Relaxed structures: Fm-3m Ni(110) on Fm-3m Co(110)

1 cell of Ni(110) on 1 of Co(110), with [1-10] along [1-10]; the film is strained by +1.0% and +1.0% in the plane and −1.1% along its normal. The learned potential PET-MAD placed the film on the substrate, for up to three pairs of terminations. DFT then relaxed up to 6 Å on each side of the interface, with the rest of the substrate held and the rest of the film rigid, and the same atoms of each slab alone.

The interface (Co10Ni10), relaxed in r2SCAN+rVV10:
20
Lattice="2.4765 0 0 0 3.5023 0 0 0 38.4" pbc="T T F"
Co 1.238 1.751 7.574
Co 0 0 8.813
Co 1.238 1.751 10.051
Co 0 0 11.289
Co 1.238 1.751 12.527
Co 0 0 13.768
Co 1.238 1.751 15.001
Co 0 3.501 16.232
Co 1.239 1.749 17.465
Co 0.002 3.5 18.689
Ni 1.241 1.748 19.905
Ni 0.003 3.498 21.131
Ni 1.242 1.747 22.34
Ni 0.004 3.497 23.556
Ni 1.242 1.746 24.772
Ni 0.004 3.497 25.99
Ni 1.242 1.746 27.203
Ni 0.004 3.497 28.417
Ni 1.242 1.746 29.63
Ni 0.004 3.497 30.844

The strained slab of Fm-3m Ni(110) alone (Ni10), relaxed in r2SCAN+rVV10:
10
Lattice="2.4765 0 0 0 3.5023 0 0 0 24" pbc="T T F"
Ni 1.242 1.745 6.615
Ni 0.004 3.497 7.716
Ni 1.242 1.745 8.949
Ni 0.004 3.497 10.173
Ni 1.242 1.745 11.39
Ni 0.004 3.497 12.607
Ni 1.242 1.745 13.82
Ni 0.004 3.497 15.034
Ni 1.242 1.745 16.247
Ni 0.004 3.497 17.461
